Relaxed surfaces of Ti5O2 (C2/c)

Miller indices refer to the conventional cell with roughly a = 13.0 Å, b = 5.2 Å, c = 5.6 Å, beta = 105.5°. A slab's termination, or an adsorbate's site, needn't be the most stable one. Unless it was free, the lattice is the bulk crystal's, which may come from another functional.

A (100) slab with N added as an adsorbate (1 N, 8 O and 20 Ti atoms), relaxed in RPBE with the first 20 atoms held:
29
Lattice="5.2286 0 0 0 5.6698 0 0 0 26.1034" pbc="T T F"
Ti 0.339 2.054 6.339
Ti 4.889 4.889 6.339
O 3.89 0.967 6.582
O 1.339 3.802 6.582
Ti 2.179 0.016 7.299
Ti 3.05 2.851 7.299
Ti 4.735 0.77 8.644
Ti 0.494 3.605 8.644
Ti 2.185 1.539 9.912
Ti 3.043 4.374 9.912
O 3.926 0.506 10.541
O 1.303 3.341 10.541
Ti 4.804 2.325 11.163
Ti 0.424 5.16 11.163
Ti 3.038 0.26 12.44
Ti 2.19 3.095 12.44
O 3.917 2.079 13.062
O 1.312 4.914 13.062
Ti 0.429 1.046 13.692
Ti 4.8 3.88 13.692
Ti 2.986 1.807 14.961
Ti 2.285 4.641 14.965
Ti 0.019 0.318 16.398
Ti 0.071 3.088 16.385
O 3.894 1.734 17.04
O 1.317 4.566 17.004
N 1.227 1.721 17.333
Ti 2.588 3.131 17.437
Ti 2.574 0.345 17.46

A (100) slab with N added as an adsorbate (1 N, 8 O and 20 Ti atoms), relaxed in RPBE with the first 20 atoms held:
29
Lattice="5.2286 0 0 0 5.6698 0 0 0 26.1034" pbc="T T F"
Ti 0.339 2.054 6.339
Ti 4.889 4.889 6.339
O 3.89 0.967 6.582
O 1.339 3.802 6.582
Ti 2.179 0.016 7.299
Ti 3.05 2.851 7.299
Ti 4.735 0.77 8.644
Ti 0.494 3.605 8.644
Ti 2.185 1.539 9.912
Ti 3.043 4.374 9.912
O 3.926 0.506 10.541
O 1.303 3.341 10.541
Ti 4.804 2.325 11.163
Ti 0.424 5.16 11.163
Ti 3.038 0.26 12.44
Ti 2.19 3.095 12.44
O 3.917 2.079 13.062
O 1.312 4.914 13.062
Ti 0.429 1.046 13.692
Ti 4.8 3.88 13.692
Ti 2.189 4.712 14.925
Ti 3.181 1.742 14.971
Ti 0.589 2.652 16.173
Ti 4.994 5.467 16.49
O 4.12 1.725 16.907
O 1.461 4.46 16.96
Ti 3.185 3.421 17.295
Ti 2.542 0.442 17.497
N 3.902 5.002 18.123

A (100) slab (8 O and 20 Ti atoms), relaxed in RPBE with the first 20 atoms held:
28
Lattice="5.2286 0 0 0 5.6698 0 0 0 26.1034" pbc="T T F"
Ti 0.339 2.054 6.339
Ti 4.889 4.889 6.339
O 3.89 0.967 6.582
O 1.339 3.802 6.582
Ti 2.179 0.016 7.299
Ti 3.05 2.851 7.299
Ti 4.735 0.77 8.644
Ti 0.494 3.605 8.644
Ti 2.185 1.539 9.912
Ti 3.043 4.374 9.912
O 3.926 0.506 10.541
O 1.303 3.341 10.541
Ti 4.804 2.325 11.163
Ti 0.424 5.16 11.163
Ti 3.038 0.26 12.44
Ti 2.19 3.095 12.44
O 3.917 2.079 13.062
O 1.312 4.914 13.062
Ti 0.429 1.046 13.692
Ti 4.8 3.88 13.692
Ti 3.108 1.815 14.958
Ti 2.123 4.651 14.956
Ti 0.436 2.569 16.306
Ti 4.794 5.406 16.307
O 3.952 1.622 17.021
O 1.276 4.455 17.019
Ti 2.275 0.539 17.261
Ti 2.953 3.373 17.261

A (22-1) slab (20 O and 50 Ti atoms), relaxed in r2SCAN with the first 28 atoms held:
70
Lattice="6.9917 0 0 -2.3196 11.4047 0 0 0 25.1362" pbc="T T F"
Ti 4.957 1.192 10.562
Ti 3.107 3.441 10.556
Ti 1.184 5.755 10.57
Ti -0.659 8.01 10.582
Ti 4.511 10.325 10.634
O -0.437 10.077 10.749
O 1.41 7.81 10.778
Ti 3.453 7.563 10.894
Ti 1.631 9.877 10.945
Ti 2.108 0.728 10.957
Ti 0.184 3.041 10.972
Ti 5.326 5.291 10.966
O 3.537 1.921 11.906
O 3.047 11.044 11.893
Ti 6.795 0.833 12.842
Ti 1.257 7.675 12.833
Ti -0.593 9.924 12.827
Ti 4.953 3.088 12.854
Ti 3.131 5.403 12.905
O 0.029 2.888 13.05
O 5.174 5.155 13.021
Ti 3.946 0.369 13.237
Ti 2.072 2.641 13.165
Ti 0.25 4.955 13.216
Ti 5.4 7.21 13.229
Ti 3.476 9.524 13.243
O 1.666 6.122 14.164
O -0.163 8.404 14.177
O 1.208 9.486 7.529
O 1.616 0.444 7.551
O 5.075 1.332 8.305
O 3.227 3.594 8.304
Ti 2.992 1.517 8.367
Ti -0.698 6.095 8.392
Ti 2.385 10.694 8.398
Ti 1.233 3.813 8.524
Ti 0.127 1.094 8.57
Ti 4.35 8.47 8.559
Ti -0.317 10.24 8.626
Ti 5.286 3.37 8.72
Ti 1.522 7.986 8.677
Ti 3.503 5.593 8.752
O -0.279 4.535 9.617
O 4.889 6.82 9.634
Ti -0.131 2.747 15.105
Ti 5.027 5 15.094
Ti 3.091 7.326 15.108
Ti 1.25 9.572 15.112
Ti 1.757 0.482 15.196
O 3.811 0.223 15.302
O 3.322 9.39 15.336
Ti 5.886 0.045 15.505
Ti 4.018 2.295 15.512
Ti 2.082 4.625 15.538
Ti 0.231 6.847 15.508
Ti -1.614 9.143 15.462
O 0.311 1.233 16.461
O 5.466 3.512 16.457
Ti 1.713 2.462 17.329
Ti 5.055 6.881 17.267
Ti 3.584 0.159 17.359
Ti -0.113 4.694 17.354
Ti 3.153 9.163 17.374
Ti 3.979 4.259 17.616
Ti 2.098 6.541 17.624
Ti 0.358 8.796 17.581
Ti 5.869 1.95 17.678
Ti -1.472 11.067 17.688
O 1.965 4.467 17.791
O 0.06 6.742 17.762

A (510) slab (20 O and 50 Ti atoms), relaxed in r2SCAN with the first 28 atoms held:
70
Lattice="5.594 0 0 -1.7253 14.362 0 0 0 25.0793" pbc="T T F"
O 3.782 12.79 10.932
O 2.23 7.035 10.966
Ti 2.47 0.854 11.859
Ti 3.248 3.669 11.926
Ti 4.036 6.53 11.88
Ti -0.821 9.412 11.899
Ti -0.033 12.255 11.862
O -0.567 4.73 12.083
O 0.985 10.442 12.07
Ti 2.764 11.503 12.227
Ti 0.451 2.917 12.29
Ti 1.239 5.76 12.253
Ti 1.976 8.642 12.273
Ti 3.542 14.319 12.294
O 2.23 2.382 13.22
O 3.782 8.137 13.187
Ti 4.036 1.878 14.134
Ti -0.033 7.603 14.117
Ti 0.745 10.563 14.113
Ti 4.773 4.76 14.154
Ti 1.522 13.379 14.18
O 5.027 0.078 14.337
O 0.985 5.79 14.324
Ti 1.239 1.107 14.508
Ti 1.976 3.989 14.527
Ti 2.764 6.851 14.481
Ti 3.542 9.666 14.548
Ti -1.275 12.627 14.545
O 2.692 5.426 7.353
Ti 2.396 10.123 7.436
O -0.599 14.046 7.362
Ti 0.153 1.498 7.48
Ti 0.92 4.395 7.5
Ti 1.683 7.259 7.516
Ti 3.214 13.035 7.519
Ti 2.936 0.656 7.793
Ti 3.728 3.659 7.809
Ti -0.264 9.316 7.777
Ti 4.502 6.359 7.871
Ti 0.421 12.256 7.854
O -0.093 3.096 8.671
O 2.221 11.722 8.706
Ti 1.701 2.574 9.613
Ti 2.472 5.531 9.57
Ti 3.214 8.349 9.647
Ti 4.025 11.179 9.619
Ti -0.812 14.063 9.637
O 2.709 0.76 9.819
O -0.574 9.376 9.809
Ti 4.505 1.788 9.948
Ti -0.334 4.597 10.049
Ti 0.453 7.574 10.035
Ti 1.237 10.42 9.992
Ti 1.967 13.303 10.04
O 3.786 3.468 15.44
O 0.545 12.092 15.471
Ti -0.016 2.902 16.276
Ti 4.773 0.056 16.429
Ti 0.757 5.949 16.383
Ti 1.577 8.73 16.534
Ti -0.517 10.776 16.538
Ti 2.298 11.59 16.451
Ti 2.775 2.149 16.588
Ti 3.591 5.136 16.584
Ti 4.479 8.082 16.739
Ti 0.367 13.69 16.745
O 1.01 1.105 16.752
O 3.318 9.819 16.797
O 0.508 7.46 17.558
O 2.044 13.198 17.56

A (112) slab (20 O and 50 Ti atoms), relaxed in r2SCAN with the first 28 atoms held:
70
Lattice="6.9917 0 0 -2.4422 11.4994 0 0 0 25.0562" pbc="T T F"
O 4.635 2.014 10.945
O -1.058 8.927 10.948
Ti 0.902 0.92 11.873
Ti 6.056 3.228 11.876
Ti 4.14 5.503 11.897
Ti 2.295 7.829 11.908
Ti 0.407 10.058 11.856
O -0.784 5.279 12.064
O 2.45 9.905 12.082
Ti -0.628 7.355 12.238
Ti 4.518 9.68 12.249
Ti 5.044 0.457 12.27
Ti 3.207 2.765 12.272
Ti 1.259 5.126 12.29
O 6.465 1.67 13.201
O 2.724 6.257 13.198
Ti 0.938 2.801 14.108
Ti -1.01 5.162 14.126
Ti 4.144 7.47 14.128
Ti 2.229 9.746 14.149
Ti 2.825 0.572 14.161
O 2.981 2.648 14.334
O 4.297 9.521 14.317
Ti 6.894 0.098 14.49
Ti 5.049 2.423 14.502
Ti 3.133 4.699 14.523
Ti 1.295 7.007 14.525
Ti -0.652 9.368 14.543
O 6.212 1.403 7.363
O 0.577 8.282 7.368
Ti 4.151 1.575 7.5
Ti 2.3 3.822 7.504
Ti 0.397 6.232 7.492
Ti -1.457 8.51 7.496
Ti 3.606 10.843 7.506
Ti 1.275 1.233 7.786
Ti -0.546 3.437 7.847
Ti 4.614 5.814 7.794
Ti 2.582 8.164 7.844
Ti 0.791 10.353 7.875
O 0.855 4.67 8.69
O 4.08 9.266 8.689
Ti 6.038 1.281 9.62
Ti 4.189 3.574 9.631
Ti 2.329 5.815 9.592
Ti 0.365 8.162 9.609
Ti -1.504 10.486 9.648
O 1.127 1.017 9.814
O 4.376 5.655 9.827
Ti 3.175 0.888 10.024
Ti 1.273 3.104 9.998
Ti -0.547 5.439 9.997
Ti 4.514 7.717 10.014
Ti 2.677 10.016 10.033
O 4.578 5.934 15.444
O 0.826 10.525 15.469
Ti -0.913 7.04 16.303
Ti 4.657 0.245 16.417
Ti 2.771 2.558 16.415
Ti 4.011 9.436 16.386
Ti 0.973 4.866 16.522
Ti -0.719 11.417 16.481
Ti 5.033 4.362 16.61
Ti 3.111 6.754 16.585
Ti -0.085 2.297 16.72
O 4.829 2.301 16.75
O 1.078 6.982 16.807
Ti 1.27 9.028 16.775
O 1.36 3.25 17.54
O 2.624 10.182 17.531

A (21-1) slab (24 O and 60 Ti atoms), relaxed in r2SCAN:
84
Lattice="7.617 0 0 -1.9348 13.5824 0 0 0 24.1287" pbc="T T F"
O 5.274 11.393 7.442
O 0.801 0.496 7.456
Ti 0.878 5.175 7.543
Ti 4.522 13.329 7.546
Ti 0.095 2.467 7.614
Ti 2.167 7.895 7.591
Ti 3.256 10.615 7.551
O 4.63 0.48 7.673
O 1.458 11.372 7.662
Ti 2.766 1.129 7.952
Ti -0.407 12.17 7.993
Ti 4.672 6.858 8.061
Ti 5.872 9.605 8.147
Ti 3.401 3.872 8.217
Ti 0.94 9.958 9.023
Ti 5.267 1.82 9.114
Ti -0.244 7.287 9.147
Ti 2.104 12.669 9.117
Ti 6.265 4.604 9.167
O 4.344 5.351 9.358
O 5.488 8.083 9.432
O 0.531 5.401 9.538
Ti 0.278 0.711 9.64
O 1.658 8.062 9.55
Ti 4.814 11.673 9.634
Ti 1.238 3.49 9.776
Ti 2.452 6.135 9.78
Ti 3.566 8.903 9.786
Ti 2.9 1.225 10.804
Ti 4.047 3.898 10.85
Ti 5.055 6.656 10.923
Ti -0.189 12.05 10.861
Ti 6.204 9.273 10.984
O 1.015 1.953 11.135
O 1.73 12.867 11.119
O 5.542 12.864 11.138
O 4.798 2.004 11.162
Ti 5.578 0.071 11.44
Ti 6.694 2.726 11.501
Ti 0.096 5.555 11.519
Ti 1.223 8.259 11.515
Ti 2.422 10.973 11.599
Ti 5.058 11.417 12.53
Ti 0.575 0.549 12.613
Ti 1.702 3.253 12.609
Ti 2.721 6.082 12.628
Ti 3.837 8.736 12.688
O 4.617 6.804 12.966
O 0.784 6.855 12.993
O 1.939 9.526 12.99
O 5.751 9.523 13.01
Ti 1.276 13.117 13.145
Ti 4.361 2.151 13.205
Ti 5.368 4.91 13.278
Ti 6.515 7.583 13.325
Ti 0.052 10.339 13.268
Ti 6.963 2.673 14.348
Ti 3.915 13.487 14.343
Ti 0.56 5.318 14.353
Ti 1.52 8.096 14.489
Ti 2.667 10.717 14.495
O 0.14 0.745 14.579
O 1.267 3.407 14.591
O 3.928 0.724 14.697
O 5.071 3.457 14.771
Ti 2.042 1.52 14.982
Ti 3.15 4.203 14.962
Ti 4.148 6.988 15.015
Ti 5.377 9.721 15.012
Ti -1.076 12.432 15.106
Ti 6.014 4.935 15.911
Ti 1.609 12.785 15.982
Ti 4.744 1.95 16.068
Ti 0.271 10.22 16.136
Ti -0.968 7.679 16.177
Ti 7.248 0.912 16.538
Ti 1.703 6.341 16.514
O 4.785 8.327 16.456
O 6.023 11.018 16.466
Ti 0.92 3.633 16.585
Ti 2.959 9.061 16.582
Ti 4.225 11.775 16.577
O 0.997 8.312 16.673
O 2.207 10.997 16.687

A (20-1) slab (12 O and 30 Ti atoms), relaxed in r2SCAN:
42
Lattice="5.1698 0 0 2.5849 7.3615 0 0 0 28.961" pbc="T T F"
O 6.423 6.617 7.549
Ti 4.774 0.669 8.495
Ti 2.172 5.212 8.524
Ti 4.813 6.624 8.524
Ti 4.681 3.638 8.648
Ti 2.155 2.239 8.658
O 1.306 0.695 9.733
O 3.892 5.183 9.747
Ti 3.019 0.695 10.897
Ti 5.65 2.2 10.873
Ti 2.985 3.728 10.902
Ti 5.599 5.154 10.886
Ti 3.012 6.63 10.915
O 6.44 3.674 12.102
O 6.484 6.614 12.09
Ti 4.678 0.731 13.308
Ti 2.16 2.24 13.311
Ti 4.746 3.674 13.286
Ti 2.165 5.151 13.31
Ti 4.759 6.592 13.276
O 3.884 2.216 14.492
O 3.87 5.146 14.469
Ti 5.595 5.122 15.65
Ti 2.996 0.769 15.686
Ti 5.59 2.211 15.651
Ti 3.009 3.688 15.675
Ti 3.077 6.631 15.653
O 1.27 0.748 16.871
O 1.315 3.687 16.859
Ti 4.743 0.732 18.046
Ti 2.156 2.208 18.075
Ti 4.77 3.633 18.059
Ti 2.105 5.162 18.088
Ti 4.736 6.666 18.064
O 3.862 2.179 19.214
O 6.449 6.667 19.228
Ti 3.074 3.723 20.313
Ti 5.6 5.123 20.303
Ti 2.941 0.737 20.437
Ti 5.582 2.15 20.437
Ti 2.981 6.692 20.466
O 1.332 0.745 21.412

A (71-1) slab (24 O and 60 Ti atoms), relaxed in r2SCAN:
84
Lattice="7.617 0 0 1.6861 13.6404 0 0 0 24.0668" pbc="T T F"
Ti 0.691 1.204 7.541
O 7.952 5.802 7.456
Ti 5.941 6.508 7.495
O 5.661 11.261 7.474
Ti 3.6 11.951 7.525
Ti 4.916 9.357 7.587
Ti 7.237 3.875 7.681
O 4.14 5.787 7.659
O 1.764 11.284 7.698
Ti 2.302 5.149 7.883
Ti 7.546 10.46 7.973
Ti 3.199 2.36 8.149
Ti 8.556 7.621 8.107
Ti 6.26 13.081 8.116
Ti 3.634 7.233 9.037
Ti 2.499 9.912 9.046
Ti 4.785 4.511 9.112
Ti 8.87 12.657 9.062
Ti 6.048 1.739 9.183
O 4.119 0.969 9.367
O 8.198 9.143 9.382
O 0.318 0.919 9.512
O 4.378 9.143 9.483
Ti 2.21 0.158 9.678
Ti 7.529 5.571 9.656
Ti 6.299 8.358 9.702
Ti 5.115 11.102 9.688
Ti 1.034 2.837 9.776
Ti 7.797 10.623 10.794
Ti 3.709 2.382 10.878
Ti 2.534 5.109 10.85
Ti 1.302 7.959 10.917
Ti 6.591 13.333 10.9
O 4.456 4.334 11.138
O 4.705 12.517 11.122
O 8.508 12.532 11.127
O 0.641 4.356 11.157
Ti 6.337 3.545 11.422
Ti 2.803 11.741 11.419
Ti 7.546 0.8 11.522
Ti 5.162 6.26 11.514
Ti 4.015 8.976 11.452
Ti 7.8 5.797 12.545
Ti 2.567 0.337 12.553
Ti 1.392 3.052 12.645
Ti 6.613 8.496 12.647
Ti 5.4 11.261 12.615
O 7.088 2.241 12.91
O 3.273 2.263 12.929
O 4.71 7.72 12.945
O 8.525 7.705 12.94
Ti 8.114 12.278 13.15
Ti 5.195 1.488 13.216
Ti 4.021 4.215 13.189
Ti 2.825 6.904 13.167
Ti 1.619 9.614 13.273
Ti 6.695 3.76 14.291
Ti 0.2 1.026 14.411
Ti 5.519 6.439 14.389
Ti 4.3 9.135 14.379
Ti 3.116 11.879 14.365
O 7.411 5.678 14.555
O 5.038 11.094 14.583
O 3.61 5.627 14.7
O 8.834 11.094 14.685
Ti 1.681 4.858 14.884
Ti 2.945 2.086 14.955
Ti 8.162 7.58 15.005
Ti 6.917 10.324 15.021
Ti 5.781 13.004 15.029
Ti 4.53 4.237 15.918
Ti 3.155 7.156 15.951
Ti 8.476 12.616 15.96
Ti 1.869 9.777 16.093
Ti 5.428 1.447 16.183
O 3.589 0.809 16.408
Ti 0.492 2.722 16.386
O 7.651 8.953 16.369
Ti 7.038 5.392 16.526
Ti 5.815 8.285 16.542
Ti 4.499 10.88 16.479
Ti 1.788 0.089 16.572
O 7.394 0.794 16.61
O 3.754 8.976 16.592

A (11-3) slab (24 O and 60 Ti atoms), relaxed in r2SCAN:
84
Lattice="6.9917 0 0 0.1226 14.8735 0 0 0 24.0231" pbc="T T F"
O 0.291 11.942 7.447
Ti 1.575 1.539 7.539
Ti 1.856 4.579 7.54
O 0.249 5.925 7.498
Ti 1.781 10.471 7.536
Ti 1.833 13.38 7.503
O 3.794 4.41 7.696
Ti 1.775 7.428 7.701
O 3.801 13.485 7.659
Ti 5.76 13.293 7.893
Ti 5.834 4.497 7.968
Ti 5.926 7.4 8.05
Ti 5.962 10.497 8.075
Ti 5.947 1.332 8.194
Ti 3.676 11.938 9.033
Ti 3.604 0.033 9.056
Ti 3.62 2.941 9.063
Ti 3.738 5.94 9.06
Ti 3.651 9.03 9.162
O 5.713 8.948 9.347
O 5.677 3.006 9.371
O 2.186 1.508 9.468
O 2.224 10.471 9.483
Ti 0.77 0.041 9.71
Ti 0.737 2.975 9.685
Ti 0.668 5.999 9.701
Ti 0.798 8.987 9.683
Ti 0.805 11.97 9.663
Ti 5.498 4.48 10.841
Ti 5.48 7.493 10.848
Ti 5.576 13.502 10.826
Ti 5.442 1.546 10.882
Ti 5.56 10.447 10.861
O 3.979 0.045 11.115
O 4.065 5.997 11.116
O 0.542 7.506 11.134
O 0.615 13.421 11.114
Ti 2.635 4.515 11.436
Ti 2.597 7.423 11.363
Ti 2.688 13.454 11.446
Ti 2.577 1.563 11.474
Ti 2.608 10.5 11.455
Ti 0.396 8.98 12.549
Ti 0.365 0.043 12.568
Ti 0.338 6.028 12.587
Ti 0.408 11.962 12.577
Ti 0.376 3.119 12.66
O 2.431 3.036 12.889
O 5.9 4.545 12.907
O 5.986 10.497 12.908
O 2.481 11.995 12.909
Ti 4.523 8.996 13.141
Ti 4.405 0.095 13.163
Ti 4.485 3.05 13.175
Ti 4.467 6.063 13.182
Ti 4.511 11.914 13.197
Ti 2.175 1.555 14.34
Ti 2.305 4.544 14.322
Ti 2.236 7.568 14.338
Ti 2.203 10.501 14.313
Ti 2.291 13.446 14.361
O 0.749 0.071 14.54
O 0.787 9.034 14.555
O 4.252 1.595 14.676
O 4.288 7.537 14.652
Ti 6.314 1.512 14.861
Ti 6.227 4.603 14.964
Ti 6.345 7.602 14.96
Ti 6.361 10.51 14.967
Ti 6.411 13.478 14.99
Ti 4.018 9.211 15.829
Ti 4.003 0.045 15.948
Ti 4.039 3.142 15.973
Ti 4.131 6.045 16.055
Ti 4.328 12.123 16.13
Ti 1.198 3.115 16.322
O 6.171 6.132 16.327
O 6.287 11.932 16.364
Ti 1.193 0.072 16.488
O 2.724 4.617 16.525
Ti 1.117 5.963 16.483
Ti 1.398 9.004 16.484
Ti 1.263 12.036 16.52
O 2.804 13.474 16.576
